Relaxed structures: CsAuF6

In CsAuF6, every Au atom was replaced by Cu or Ag. Each began in the structure of CsAuF6, and the atoms and the lattice relaxed within its symmetry.

CsAuF6 (R-3), relaxed in HSE06 (our DFT code):
{"group": "R-3", "cell": {"a": 8.103, "c": 8.195}, "sites": [["Au", "3b", 0, 0, 0.5], ["Cs", "3a", 0, 0, 0], ["F", "18f", 0.0671, 0.2134, 0.6364]]}

CsAuF6 (R-3), relaxed in PBEsol (GPAW):
{"group": "R-3", "cell": {"a": 7.94, "c": 7.953}, "sites": [["Au", "3b", 0, 0, 0.5], ["Cs", "3a", 0, 0, 0], ["F", "18f", 0.0593, 0.22, 0.6446]]}

CsCuF6 (R-3), relaxed in PBEsol (GPAW):
{"group": "R-3", "cell": {"a": 7.622, "c": 7.77}, "sites": [["Cs", "3a", 0, 0, 0], ["Cu", "3b", 0, 0, 0.5], ["F", "18f", 0.055, 0.2121, 0.634]]}

CsCuF6 (R-3), relaxed in r2SCAN (our DFT code):
{"group": "R-3", "cell": {"a": 7.625, "c": 7.808}, "sites": [["Cs", "3a", 0, 0, 0], ["Cu", "3b", 0, 0, 0.5], ["F", "18f", 0.0481, 0.2073, 0.631]]}

CsCuF6 (R-3), relaxed in r2SCAN+rVV10+SOC (our DFT code):
{"group": "R-3", "cell": {"a": 7.483, "c": 7.676}, "sites": [["Cs", "3a", 0, 0, 0], ["Cu", "3b", 0, 0, 0.5], ["F", "18f", 0.0452, 0.2102, 0.6329]]}

CsAgF6 (R-3), relaxed in HSE06 (our DFT code):
{"group": "R-3", "cell": {"a": 8.081, "c": 8.131}, "sites": [["Ag", "3b", 0, 0, 0.5], ["Cs", "3a", 0, 0, 0], ["F", "18f", 0.07, 0.2127, 0.6356]]}

CsAgF6 (R-3), relaxed in PBEsol (GPAW):
{"group": "R-3", "cell": {"a": 7.871, "c": 7.903}, "sites": [["Ag", "3b", 0, 0, 0.5], ["Cs", "3a", 0, 0, 0], ["F", "18f", 0.0643, 0.2183, 0.6409]]}

CsAgF6 (R-3), relaxed in r2SCAN (our DFT code):
{"group": "R-3", "cell": {"a": 7.824, "c": 7.933}, "sites": [["Ag", "3b", 0, 0, 0.5], ["Cs", "3a", 0, 0, 0], ["F", "18f", 0.0501, 0.2162, 0.6399]]}

CsAgF6 (R-3), relaxed in r2SCAN+rVV10+SOC (our DFT code):
{"group": "R-3", "cell": {"a": 7.678, "c": 7.783}, "sites": [["Ag", "3b", 0, 0, 0.5], ["Cs", "3a", 0, 0, 0], ["F", "18f", 0.0457, 0.2187, 0.6421]]}

CsCuF6 (R-3), held on the lattice of CsAuF6, relaxed in HSE06 (our DFT code):
{"group": "R-3", "cell": {"a": 8.137, "c": 8.189}, "sites": [["Cs", "3a", 0, 0, 0], ["Cu", "3b", 0, 0, 0.5], ["F", "18f", 0.0914, 0.2018, 0.6249]]}

CsCuF6 (R-3), held on the lattice of CsAuF6, relaxed in PBEsol (GPAW):
{"group": "R-3", "cell": {"a": 7.94, "c": 7.955}, "sites": [["Cs", "3a", 0, 0, 0], ["Cu", "3b", 0, 0, 0.5], ["F", "18f", 0.0637, 0.2063, 0.6312]]}

CsCuF6 (R-3), held on the lattice of CsAuF6, relaxed in r2SCAN (our DFT code):
{"group": "R-3", "cell": {"a": 7.866, "c": 7.973}, "sites": [["Cs", "3a", 0, 0, 0], ["Cu", "3b", 0, 0, 0.5], ["F", "18f", 0.0569, 0.2039, 0.6287]]}

CsCuF6 (R-3), held on the lattice of CsAuF6, relaxed in r2SCAN+rVV10+SOC (our DFT code):
{"group": "R-3", "cell": {"a": 7.72, "c": 7.819}, "sites": [["Cs", "3a", 0, 0, 0], ["Cu", "3b", 0, 0, 0.5], ["F", "18f", 0.0503, 0.2057, 0.6309]]}
